Relaxed structures: amorphous SiO2/HfO2 with an oxide layer of 75% Ta and 25% Po

Each slab has the added oxide between SiO2 below and HfO2 above. Learned potentials melted, quenched and relaxed it. DFT then relaxed only its middle, for up to 12 steps.

A slab (Hf24O115Po2Si24Ta6), relaxed in r2SCAN:
171
Lattice="10.5 0 0 0 10.5 0 0 0 30" pbc="T T F"
O 4.412 6.795 5.432
O 7.144 5.593 5.533
O 6.762 8.245 5.572
O 9.366 8.758 5.58
O 7.743 0.365 5.766
O 1.712 7.989 5.762
Si 6.051 6.814 5.947
O 9.973 4.476 6.015
O 1.966 5.513 5.968
Si 2.872 6.86 6.153
Si 7.913 9.271 6.161
O 7.751 3.126 6.311
Si 8.308 4.665 6.337
O 5.55 1.588 6.442
Si 0.274 8.526 6.4
Si 7.18 1.645 6.641
Si 0.908 4.649 6.874
O 0.64 10.018 6.891
O 3.124 0.401 6.993
O 1.903 3.441 7.397
Si 4.538 0.977 7.56
O 5.881 6.712 7.559
O 10.245 7.582 7.6
O 8.402 5.485 7.734
O 3.268 7.054 7.731
O 7.734 9.245 7.81
Si 1.796 0.036 7.863
O 4.245 4.676 7.935
O 7.498 1.3 8.219
O 0.429 5.288 8.307
Si 4.544 6.226 8.317
Si 3.195 3.532 8.409
Si 9.655 6.299 8.385
O 5.365 10.351 8.41
O 4.045 2.17 8.518
O 1.057 1.199 8.757
Si 6.973 10.341 8.768
O 2.264 9.379 8.908
O 9.591 2.554 9.775
O 9.13 6.883 9.776
O 2.662 3.932 9.891
O 4.647 6.224 9.912
Si 0.295 1.504 10.117
O 7.228 10.044 10.312
Si 2.854 9.536 10.446
O 10.157 0.138 10.729
O 3.564 0.47 10.687
O 8.017 4.745 10.71
O 4.01 8.484 10.783
Po 8.01 2.82 10.962
O 1.305 2.138 11.192
Si 8.881 6.094 11.17
Si 4.009 6.927 11.23
Si 2.406 3.313 11.366
O 2.453 6.578 11.525
O 10.371 5.638 11.578
O 1.736 9.452 11.609
O 5.833 1.041 11.865
O 3.818 2.723 11.908
Si 6.856 10.258 11.893
Si 4.216 1.169 11.994
Si 0.279 9.933 12.084
O 7.956 6.84 12.198
Si 1.274 5.826 12.379
O 8.171 0.417 12.548
O 1.876 4.321 12.492
O 5.011 6.614 12.45
O 9.119 2.789 12.628
O 6.336 9.025 12.728
O 10.083 8.658 12.753
O 0.172 0.638 13.207
O 3.79 0.545 13.416
Si 9.213 1.33 13.419
Ta 6.481 7.218 13.563
O 0.895 6.543 13.753
O 7.131 5.451 14.349
Ta 10.03 7.824 14.533
O 8.116 7.929 14.594
O 8.632 1.43 14.89
O 5.479 7.587 15.078
Ta 4.013 0.419 15.317
O 9.904 9.541 15.433
O 4.842 2.278 15.512
O 3.002 9.392 15.58
O 9.075 3.675 15.777
O 9.717 6.216 15.789
Ta 8.025 5.285 15.947
O 0.997 7.897 15.887
O 4.768 5.077 16.002
O 5.633 10.306 15.977
Po 7.689 9.982 16.074
O 0.25 1.398 16.186
O 1.499 4.408 16.218
O 2.638 1.121 16.496
Si 9.308 2.208 16.482
Hf 1.192 9.958 16.454
Ta 1.238 6.164 16.777
Ta 5.079 3.505 16.855
O 7.204 6.679 17.046
Hf 4.91 6.926 16.963
O 7 4.005 17.112
O 8.053 1.301 17.152
O 2.953 6.708 17.234
Hf 1.532 2.707 17.281
O 3.489 3.281 17.852
O 10.029 2.788 17.953
O 7.609 9.476 18.043
O 0.846 9.563 18.275
O 0.448 6.006 18.395
O 5.305 8.355 18.356
O 5.376 5.591 18.606
O 5.676 2.441 18.704
Hf 7.264 7.547 19.023
Hf 7.385 0.892 19.208
O 1.712 2.298 19.212
Hf 6.999 4.12 19.252
O 8.233 5.671 19.407
O 9.175 0.396 19.779
Hf 3.705 2.392 19.802
O 9.008 8.011 19.819
O 3.673 0.392 19.891
O 8.195 2.672 19.851
Hf 10.316 2.236 20.131
Hf 0.033 9.374 20.137
Hf 10.091 6.044 20.245
Hf 4.604 9.181 20.236
Hf 4.345 5.804 20.416
O 3.475 7.576 20.359
O 3.243 4.21 20.479
O 6.263 0.121 20.568
O 0.261 4.162 20.641
O 6.147 7.551 20.691
O 0.877 0.59 20.818
O 5.938 4.306 20.818
O 0.807 7.561 20.752
O 4.822 2.334 22.388
O 10.076 2.333 22.364
O 4.821 5.833 22.387
O 10.075 5.832 22.364
O 4.821 9.333 22.388
O 10.075 9.332 22.364
O 2.104 2.326 22.573
O 7.349 2.335 22.572
O 2.103 5.828 22.571
O 7.348 5.833 22.572
O 2.104 9.329 22.574
O 7.346 9.334 22.574
Hf 0.989 4.077 22.849
Hf 0.989 7.578 22.849
Hf 0.99 0.578 22.852
Hf 6.234 0.584 22.869
Hf 6.234 4.083 22.87
Hf 6.234 7.582 22.87
Hf 3.569 2.327 23.971
Hf 8.826 2.332 23.952
Hf 3.568 5.827 23.969
Hf 8.826 5.831 23.952
Hf 3.57 9.327 23.971
Hf 8.825 9.332 23.952
O 4.864 0.581 24.344
O 10.117 0.582 24.32
O 4.865 4.081 24.345
O 10.12 4.079 24.32
O 4.865 7.579 24.344
O 10.118 7.583 24.319
O 2.421 0.577 24.392
O 7.678 0.585 24.387
O 2.421 4.077 24.387
O 7.68 4.084 24.388
O 2.421 7.577 24.387
O 7.679 7.582 24.386

A slab (Hf24O115Po2Si24Ta6), relaxed in r2SCAN:
171
Lattice="10.5 0 0 0 10.5 0 0 0 30" pbc="T T F"
O 4.008 6.889 5.414
O 1.86 5.415 5.54
O 0.987 2.714 5.552
O 1.375 8.033 5.598
O 0.278 0.039 5.745
O 5.607 4.732 5.784
O 6.736 7.254 5.799
Si 2.464 6.873 6.011
O 9.162 8.438 5.952
O 5.872 1.86 6.135
Si 5.41 6.345 6.108
Si 0.933 4.253 6.174
O 9.908 4.815 6.279
Si 0.179 8.973 6.251
Si 1.073 1.298 6.404
O 6.916 9.828 6.398
O 2.594 0.757 6.625
Si 6.163 3.413 6.602
O 7.766 3.491 6.62
Si 7.649 8.38 6.59
Si 6.219 0.589 7.132
Si 8.824 4.387 7.42
O 2.664 7.051 7.631
O 1.383 4.031 7.703
O 5.21 6.527 7.707
O 4.829 0.07 7.828
O 0.377 8.959 7.849
O 0.527 1.597 7.934
Si 3.307 0.58 8.08
O 5.564 3.476 8.102
O 8.032 5.595 8.1
O 7.292 1.156 8.244
O 7.77 8.082 8.2
Si 3.836 6.4 8.558
O 3.392 2.081 8.702
Si 0.557 3.048 8.682
O 9.531 3.603 8.66
O 3.46 4.846 8.681
Si 4.21 3.451 8.966
O 2.446 10.055 9.042
Si 7.874 6.787 9.18
Si 1.02 9.405 9.274
Si 7.273 0.966 9.917
O 4.007 7.088 9.977
O 9.2 6.713 10.1
O 0.957 8.046 10.139
O 1.201 2.989 10.152
O 6.62 6.696 10.225
O 0.463 0.059 10.262
O 8.743 1.092 10.536
O 4.551 3.63 10.49
O 6.695 10.031 10.537
O 6.429 2.089 10.74
Si 5.234 6.968 11.018
Si 10.108 7.71 10.984
O 9.186 9.029 11.236
Si 9.733 0.058 11.294
Si 1.342 3.388 11.71
O 5.159 8.359 11.832
Si 4.216 4.277 11.894
O 2.615 4.409 12.031
O 4.914 5.736 12.048
Si 6.111 9.661 12.026
O 0.074 4.316 12.093
Si 5.979 2.059 12.313
O 0.147 7.219 12.393
O 5.425 0.542 12.562
O 1.525 2.151 12.717
O 10.036 0.459 12.813
O 4.85 3.123 12.825
O 7.22 2.437 13.277
O 6.962 9.121 13.343
Po 0.553 5.667 13.557
O 9.183 5.659 14.077
Ta 0.37 1.551 14.21
Ta 6.154 8.316 14.884
O 4.409 9.244 14.932
O 0.688 3.375 15.034
O 4.525 6.96 14.997
O 9.121 1.603 15.057
O 1.795 7.965 15.053
Ta 7.517 2.618 15.167
O 1.258 0.507 15.392
O 6.938 6.567 15.438
O 5.74 3.786 15.504
O 3.016 5.193 15.508
Si 3.365 8.104 15.495
Hf 8.859 5.801 16.056
O 6.601 1.433 16.23
O 8.358 3.881 16.221
Ta 4.914 5.369 16.181
O 0.456 5.759 16.218
O 6.895 9.055 16.327
O 9.379 7.787 16.443
O 2.617 2.37 16.525
Ta 1.807 4.09 16.488
Ta 0.733 7.804 16.827
Hf 4.737 2.087 16.876
O 3.94 0.355 17.134
O 3.086 7.93 17.087
O 4.023 4.161 17.412
O 0.517 9.579 17.528
Hf 2.067 0.556 17.645
O 5.477 6.415 17.645
Po 8.834 0.537 17.815
Hf 7.186 7.695 17.974
O 8.355 5.986 18.08
O 0.104 1.582 18.192
O 1.327 4.183 18.277
O 0.906 7.159 18.562
O 5.247 2.401 18.705
O 5.585 8.833 18.675
O 8.281 9.401 18.902
O 8.022 1.663 19.188
O 2.463 1.912 19.207
Hf 3.718 7.842 19.215
O 2.487 9.58 19.165
Hf 3.575 3.761 19.441
O 3.245 5.833 19.354
Hf 0.716 2.452 20.038
O 7.386 7.346 20.001
Hf 8.525 5.676 20.163
Hf 0.824 9.008 20.169
Hf 6.478 2.421 20.341
O 7.443 4.149 20.299
Hf 1.419 5.828 20.366
O 10.166 4.351 20.521
Hf 6.466 9.164 20.465
O 0.214 0.484 20.649
O 2.059 3.912 20.748
O 10.162 7.292 20.699
O 2.195 7.679 20.741
O 5.781 0.516 20.762
O 4.956 3.793 20.774
O 4.931 7.858 20.787
O 8.649 2.278 22.345
O 8.653 5.779 22.342
O 8.649 9.288 22.342
O 3.399 2.274 22.356
O 3.399 5.773 22.356
O 3.395 9.281 22.357
O 0.681 2.279 22.547
O 0.681 5.776 22.544
O 5.927 5.779 22.542
O 0.678 9.28 22.549
O 5.925 9.279 22.543
O 5.927 2.276 22.55
Hf 4.81 0.527 22.839
Hf 10.064 0.53 22.83
Hf 4.813 4.026 22.836
Hf 10.066 4.026 22.827
Hf 4.812 7.528 22.837
Hf 10.068 7.528 22.825
Hf 2.15 2.275 23.942
Hf 7.404 2.276 23.933
Hf 2.149 5.773 23.94
Hf 7.403 5.779 23.927
Hf 2.148 9.277 23.943
Hf 7.402 9.279 23.928
O 3.446 0.526 24.318
O 8.698 0.53 24.305
O 3.447 4.023 24.312
O 8.697 4.029 24.298
O 3.447 7.526 24.312
O 8.7 7.531 24.295
O 1.003 0.528 24.363
O 6.256 0.525 24.361
O 1.002 4.028 24.363
O 6.257 4.031 24.358
O 1.005 7.525 24.358
O 6.258 7.529 24.356

A slab (Hf24O115Po2Si24Ta6), relaxed in r2SCAN:
171
Lattice="10.5 0 0 0 10.5 0 0 0 30" pbc="T T F"
O 7.545 0.778 5.311
O 10.329 0.141 5.427
O 1.851 8.677 5.539
O 4.796 1.503 5.655
O 2.276 0.732 5.805
O 6.737 3.185 5.823
O 2.401 5.958 5.757
Si 8.825 0.057 6.04
O 4.416 7.71 6.04
O 8.548 8.969 6.034
Si 6.364 1.635 6.068
Si 1.202 10.078 6.132
O 6.147 5.694 6.235
Si 2.773 7.508 6.192
O 2.776 3.269 6.315
Si 3.366 1.736 6.422
Si 2.027 4.667 6.725
O 0.393 4.509 6.771
Si 6.69 4.343 6.935
O 9.346 6.672 6.976
Si 5.548 6.995 6.996
Si 8.456 7.984 7.3
O 8.212 4.478 7.478
O 6.854 7.806 7.508
O 8.913 0.657 7.572
Si 9.656 5.201 7.587
O 6.475 1.238 7.65
O 0.888 9.844 7.723
O 2.497 7.604 7.792
O 3.584 1.217 7.937
O 5.593 3.934 8.078
O 2.55 5.073 8.213
O 4.798 6.534 8.357
Si 7.773 1.135 8.634
O 9.142 8.653 8.605
Si 3.217 6.475 8.703
Si 0.05 9.358 9.025
O 10.115 5.268 9.134
O 8.302 2.504 9.306
Si 3.762 1.301 9.521
Si 5.357 3.684 9.675
O 7.268 0.167 9.81
O 5.147 2.084 9.876
O 0.909 8.277 9.929
O 10.201 0.004 10.16
O 2.543 2.141 10.202
O 3.837 10.354 10.208
O 4.002 4.278 10.347
O 3.123 6.708 10.257
O 6.663 4.167 10.501
Si 7.962 3.209 10.738
Si 10.371 5.024 10.7
O 1.333 4.377 10.89
Si 2.687 3.54 11.004
O 9.207 4.064 11.27
Si 7.189 0.465 11.409
O 10.354 6.431 11.478
Si 0.779 7.754 11.482
O 7.575 2.011 11.743
Si 3.594 7.132 11.727
Si 4.336 10.016 11.722
O 4.536 8.421 11.752
Si 9.874 10.269 11.76
O 5.765 0.164 12.043
O 8.302 9.991 12.027
O 0.121 8.956 12.306
O 2.134 7.443 12.355
O 4.47 6.021 12.518
O 10.279 1.059 12.642
O 2.963 3.298 12.597
O 3.282 0.06 12.801
Ta 5.329 5.846 14.211
Si 10.115 1.076 14.275
O 10.207 4.745 14.319
O 7.109 5.384 14.283
Po 2.36 3.478 14.501
O 1.104 1.622 14.755
O 9.664 10.092 14.759
Po 3.1 0.128 14.871
O 8.958 2.035 14.858
O 5.268 7.507 14.944
O 3.698 2.06 15.01
O 4.084 4.722 15.026
Ta 8.941 5.431 15.347
O 8.851 7.425 15.266
O 4.938 10.059 15.462
O 0.716 8.664 16.134
Ta 9.129 8.956 16.255
O 8.06 4.014 16.356
O 7.275 9.351 16.458
Ta 5.517 8.59 16.635
Ta 8.367 2.182 16.7
O 3.519 8.105 16.82
O 10.02 5.713 16.903
O 6.735 1.487 17.131
O 2.718 0.161 17.218
O 9.576 0.632 17.161
O 6.336 6.95 17.248
Ta 1.945 8.88 17.409
O 9.247 8.137 18.105
O 5.224 9.592 18.484
O 8.82 2.633 18.57
O 1.503 7.442 18.701
Hf 10.036 6.17 18.793
O 4.585 1.825 18.945
O 1.19 2.091 18.873
O 4.621 4.704 18.922
Hf 6.349 0.776 18.998
O 1.262 4.932 18.989
O 8.199 5.289 19.029
Hf 6.27 6.027 19.021
O 1.152 9.953 18.976
O 4.568 7.198 19.123
Hf 9.985 0.936 19.187
Hf 2.817 0.969 19.187
O 8.18 10.409 19.208
Hf 2.976 6.027 19.433
O 6.634 2.356 20.298
O 6.736 7.595 20.262
Hf 4.761 3.344 20.424
Hf 1.137 3.476 20.447
Hf 8.296 3.663 20.374
Hf 4.794 8.687 20.435
Hf 8.355 8.797 20.367
O 9.974 7.522 20.499
Hf 1.176 8.607 20.534
O 9.918 2.315 20.74
O 2.908 2.352 20.709
O 3.126 10.063 20.682
O 9.997 4.854 20.846
O 6.414 4.807 20.866
O 2.875 7.507 20.86
O 6.304 10.089 20.875
O 10.061 10.077 20.901
O 2.996 4.796 20.962
O 1.23 3.69 22.548
O 4.731 3.689 22.546
O 8.234 3.691 22.544
O 1.223 8.941 22.541
O 4.732 8.939 22.541
O 8.243 8.941 22.541
O 1.231 0.968 22.735
O 4.732 0.965 22.737
O 8.234 0.968 22.732
O 1.229 6.215 22.737
O 4.73 6.214 22.738
O 8.231 6.217 22.733
Hf 2.978 5.1 23.031
Hf 6.481 5.101 23.028
Hf 9.979 5.098 23.029
Hf 9.982 10.349 23.026
Hf 2.979 10.354 23.024
Hf 6.484 10.352 23.023
Hf 1.23 2.434 24.13
Hf 4.732 2.436 24.128
Hf 8.234 2.435 24.126
Hf 1.228 7.688 24.125
Hf 4.731 7.687 24.124
Hf 8.233 7.687 24.124
O 2.981 3.729 24.503
O 6.483 3.729 24.499
O 9.977 3.727 24.502
O 2.977 8.98 24.492
O 6.484 8.979 24.492
O 9.982 8.978 24.504
O 2.981 1.288 24.552
O 6.483 1.287 24.551
O 9.981 1.284 24.553
O 2.979 6.54 24.553
O 6.481 6.539 24.551
O 9.978 6.535 24.553

A slab (Hf24O115Po2Si24Ta6), relaxed in r2SCAN:
171
Lattice="10.5 0 0 0 10.5 0 0 0 30" pbc="T T F"
O 3.939 5.173 5.409
O 6.318 6.711 5.386
O 1.421 1.264 5.64
O 8.316 8.392 5.565
O 9.181 1.003 5.706
O 1.202 4.577 5.704
O 3.978 0.631 5.841
O 0.269 9.429 5.841
O 8.992 4.563 5.903
O 10.44 6.802 5.912
O 5.67 9.144 5.873
O 6.534 1.057 6.065
Si 5.37 5.598 6.078
Si 6.825 8.054 6.147
Si 0.126 0.5 6.223
O 6.305 4.277 6.234
Si 2.709 4.539 6.297
Si 9.786 8.22 6.271
Si 10.389 5.257 6.385
Si 5.329 0.082 6.515
Si 2.78 1.459 6.509
O 3.137 3.019 6.594
Si 7.97 1.132 6.788
Si 7.769 4.099 6.893
O 8.038 2.604 7.423
O 4.993 6.322 7.478
O 2.613 5.385 7.681
O 0.086 0.824 7.836
O 7.034 8.044 7.776
O 9.595 8.329 7.886
O 8.042 10.459 7.899
O 2.591 0.856 8.01
O 10.423 5.112 8.02
O 5.168 0.045 8.138
O 7.86 4.992 8.242
Si 3.793 6.082 8.522
Si 8.206 8.943 8.465
O 3.208 7.625 8.725
Si 1.27 0.757 8.937
Si 9.235 4.966 9.112
Si 4.131 0.542 9.214
O 1.381 9.64 9.259
O 4.196 1.996 9.832
Si 2.578 8.655 9.796
O 4.307 5.456 9.877
O 7.965 8.978 10.026
O 9.734 3.8 10.124
O 8.906 6.212 10.11
O 3.69 9.858 10.14
O 1.202 1.587 10.26
O 2.247 7.855 11.082
O 6.595 5.41 11.232
Si 4.983 5.359 11.376
Si 4.277 2.316 11.478
Si 8.086 5.994 11.523
O 1.028 5.246 11.623
Si 10.296 4.217 11.65
Si 7.882 8.976 11.653
O 4.533 3.851 11.791
O 5.569 1.515 11.941
Si 1.275 1.602 11.948
O 2.866 1.906 12.15
O 7.935 7.448 12.185
O 6.51 9.639 12.163
O 9.115 9.856 12.154
O 0.281 2.808 12.332
O 8.98 4.912 12.358
O 4.352 6.378 12.414
O 0.935 0.216 12.685
Po 1.965 6.827 12.799
O 0.352 8.066 12.886
Si 6.087 0.427 13.068
Si 10.325 9.563 13.195
O 4.753 0.158 13.915
O 7.284 1.035 13.931
O 3.564 8.21 13.942
O 5.595 5.147 14.543
O 2.944 5.341 14.531
O 9.833 9.558 14.709
Po 4.586 3.426 14.83
Ta 4.628 6.813 14.771
Ta 3.292 10.057 15.061
O 2.334 1.173 15.154
O 6.091 7.84 15.209
O 9.606 1.899 15.434
O 1.801 8.984 15.474
O 6.266 2.809 15.653
Ta 7.802 1.655 15.778
O 0.866 6.7 16.004
O 1.083 3.778 16.109
Ta 2.052 5.326 16.284
Ta 0.121 8.66 16.349
O 7.347 0.03 16.515
Hf 0.851 1.756 16.504
O 3.818 6.738 16.477
O 8.856 7.712 16.504
O 3.762 3.807 16.584
O 4.184 10.145 16.622
Hf 7.075 8.642 16.812
O 0.289 10.385 17.067
O 8.032 2.569 17.521
O 2.441 1.657 18.119
O 2.479 5.33 18.217
O 5.547 8.392 18.233
O 10.443 2.308 18.287
O 0.26 8.111 18.265
O 7.867 5.24 18.431
O 5.049 1.776 18.49
O 10.307 5.132 18.478
O 2.85 8.754 18.546
Hf 3.755 0.082 18.645
O 5.023 5.187 18.564
O 8.038 8.653 18.593
Hf 3.847 3.453 18.702
Hf 3.88 6.994 18.719
Ta 9.018 3.622 18.776
Hf 9.073 6.932 18.798
Hf 1.029 1.636 19.928
Hf 6.392 1.641 20.033
O 2.285 3.463 20.02
Hf 1.201 5.239 19.981
Hf 6.422 5.238 19.989
Hf 1.25 8.783 19.953
Hf 6.601 8.771 20.026
O 2.365 0.09 20.132
O 7.501 0.097 20.101
O 7.596 3.35 20.077
O 2.357 6.911 20.165
O 7.602 6.919 20.285
O 5.001 10.369 20.317
O 5.035 3.474 20.44
O 10.194 3.462 20.443
O 10.302 6.942 20.441
O 5.062 6.992 20.411
O 10.425 10.436 20.389
O 0.929 1.696 22.081
O 6.18 1.697 22.084
O 0.93 5.205 22.079
O 6.18 5.202 22.083
O 0.932 8.703 22.081
O 6.181 8.703 22.083
O 3.653 1.706 22.277
O 8.902 1.707 22.277
O 3.653 5.205 22.278
O 8.901 5.206 22.276
O 3.653 8.705 22.276
O 8.904 8.704 22.276
Hf 4.767 3.456 22.57
Hf 10.016 3.457 22.566
Hf 4.768 6.957 22.567
Hf 10.018 6.956 22.564
Hf 4.768 10.455 22.566
Hf 10.018 10.456 22.564
Hf 2.182 1.703 23.666
Hf 7.433 1.703 23.668
Hf 2.181 5.205 23.665
Hf 7.433 5.205 23.668
Hf 2.182 8.704 23.666
Hf 7.434 8.704 23.667
O 0.889 3.457 24.035
O 6.139 3.455 24.041
O 0.889 6.957 24.038
O 6.139 6.959 24.039
O 0.889 10.455 24.038
O 6.14 10.456 24.039
O 3.33 3.455 24.093
O 8.581 3.456 24.093
O 3.33 6.955 24.091
O 8.581 6.953 24.092
O 3.329 10.455 24.09
O 8.581 10.454 24.09

A slab (Hf24O115Po2Si24Ta6), relaxed in r2SCAN:
171
Lattice="10.5 0 0 0 10.5 0 0 0 30" pbc="T T F"
O 1.486 5.811 5.321
O 1.448 0.438 5.615
O 2.027 2.975 5.577
O 0.643 8.482 5.678
O 9.312 0.175 5.996
O 3.98 1.221 5.992
Si 1.259 4.335 6.034
O 10.128 4.132 6.074
O 6.756 0.891 6.158
Si 1.515 7.2 6.23
O 5.111 9.277 6.239
Si 0.287 9.986 6.237
Si 2.407 1.551 6.311
O 3.102 7.544 6.444
Si 5.26 0.381 6.563
Si 8.188 0.898 6.97
Si 4.492 8.036 7.122
O 8.543 2.497 7.297
Si 9.067 4.085 7.329
O 7.865 5.227 7.251
O 5.612 6.841 7.318
O 1.867 4.511 7.538
O 0.76 6.857 7.636
O 2.063 1.444 7.941
O 0.387 9.993 7.86
Si 6.961 6.324 8.116
O 5.217 0.581 8.164
O 8.077 10.421 8.315
Si 0.943 5.465 8.457
O 7.754 7.709 8.549
O 10.018 4.666 8.58
O 4.125 8.691 8.579
Si 0.948 0.635 8.861
Si 7.779 9.157 9.294
Si 4.861 9.972 9.272
O 6.694 5.471 9.47
O 0.156 1.85 9.635
O 1.476 5.764 9.931
O 6.303 9.462 9.897
O 1.614 10.231 9.962
O 2.389 3.323 10.2
O 8.973 9.038 10.433
O 4.418 5.133 10.539
O 3.942 10.422 10.553
Si 1.027 2.606 10.796
Si 5.977 5.436 10.898
Si 3.325 4.17 11.204
O 0.217 3.897 11.442
Si 0.891 5.424 11.417
Si 2.412 10.437 11.409
O 6.27 6.866 11.615
O 1.634 1.465 11.804
O 0.074 6.731 11.794
O 6.461 4.212 11.919
Ta 10.028 8.654 11.967
O 4.071 3.069 12.121
O 1.324 9.222 12.067
O 2.338 5.068 12.226
O 3.272 10.486 12.903
O 9.462 10.237 12.961
Si 5.718 7.299 13.092
O 5.67 1.169 13.188
Ta 5.627 3.072 13.203
O 4.413 6.341 13.198
O 8.839 7.845 13.229
O 5.469 8.904 13.219
Si 4.742 10.321 13.554
O 9.132 5.307 14.11
O 6.771 6.765 14.23
Si 8.403 6.737 14.289
O 0.262 1.432 14.391
O 4.451 3.955 14.447
O 1.238 6.117 14.421
Si 9.592 0.313 14.459
Ta 3.107 5.758 14.5
Po 2.176 1.831 14.569
O 6.848 3.368 14.788
O 8.307 1.176 14.981
O 1.599 3.779 15.034
O 4.407 0.026 15.128
O 3.334 7.494 15.09
Ta 0.047 4.91 15.416
O 9.912 9.625 15.524
Si 7.995 2.581 15.723
O 9.029 7.115 15.758
O 9.345 3.447 15.956
O 3.781 5.411 16.349
O 2.1 1.075 16.395
Hf 5.341 3.908 16.453
Si 9.19 8.557 16.53
O 4.369 2.168 16.654
Ta 3.939 0.319 16.986
O 7.047 2.454 17.035
Hf 3.789 7.532 17.03
O 7.753 9.091 16.961
O 2.625 9.198 17.041
O 6.574 5.366 17.14
O 0.597 5.58 17.052
O 5.087 9.073 17.16
O 10.12 8.233 17.84
O 5.306 0.55 18.531
O 5.027 6.907 18.595
Hf 6.6 9.223 18.579
O 5.271 3.84 18.655
O 2.501 7.112 18.69
O 0.11 0.512 18.758
O 2.821 0.587 18.814
Po 1.225 9.22 18.773
O 0.088 3.667 18.873
O 2.601 3.746 18.869
Hf 1.338 5.343 18.911
O 7.774 0.398 18.957
Ta 6.541 5.583 19.027
O 7.543 7.297 18.981
Hf 6.662 2.15 19.092
O 7.764 3.962 19.056
Hf 1.305 2.104 19.309
O 10.333 5.853 20.14
O 5.137 9.018 20.18
Hf 3.916 7.281 20.343
Hf 4.095 0.284 20.386
Hf 9.205 0.331 20.386
Hf 4.003 3.812 20.357
Hf 9.238 3.885 20.392
Hf 9.004 7.425 20.408
O 10.321 9.014 20.441
O 5.174 2.078 20.557
O 5.213 5.524 20.576
O 7.895 2.138 20.798
O 10.396 2.063 20.756
O 2.617 5.553 20.774
O 7.878 5.623 20.849
O 2.701 9.069 20.791
O 7.847 9.138 20.835
O 2.629 2.091 20.87
O 3.774 0.342 22.49
O 9.021 0.352 22.478
O 3.778 3.845 22.487
O 9.023 3.849 22.481
O 3.778 7.337 22.493
O 9.025 7.346 22.482
O 1.247 0.337 22.674
O 6.493 0.352 22.681
O 1.248 3.837 22.675
O 6.496 3.854 22.686
O 1.252 7.336 22.681
O 6.496 7.349 22.685
Hf 2.364 2.089 22.967
Hf 7.609 2.102 22.966
Hf 2.366 5.585 22.971
Hf 7.611 5.601 22.971
Hf 2.364 9.088 22.972
Hf 7.609 9.101 22.965
Hf 5.025 0.347 24.075
Hf 10.274 0.34 24.062
Hf 5.025 3.847 24.077
Hf 10.275 3.837 24.065
Hf 5.027 7.345 24.079
Hf 10.276 7.338 24.066
O 3.731 2.097 24.444
O 8.981 2.097 24.438
O 8.979 5.595 24.444
O 8.978 9.101 24.436
O 0.923 2.086 24.488
O 6.174 2.098 24.497
O 0.92 5.584 24.489
O 3.728 5.589 24.452
O 6.173 5.601 24.503
O 0.919 9.087 24.489
O 3.728 9.094 24.451
O 6.171 9.098 24.494
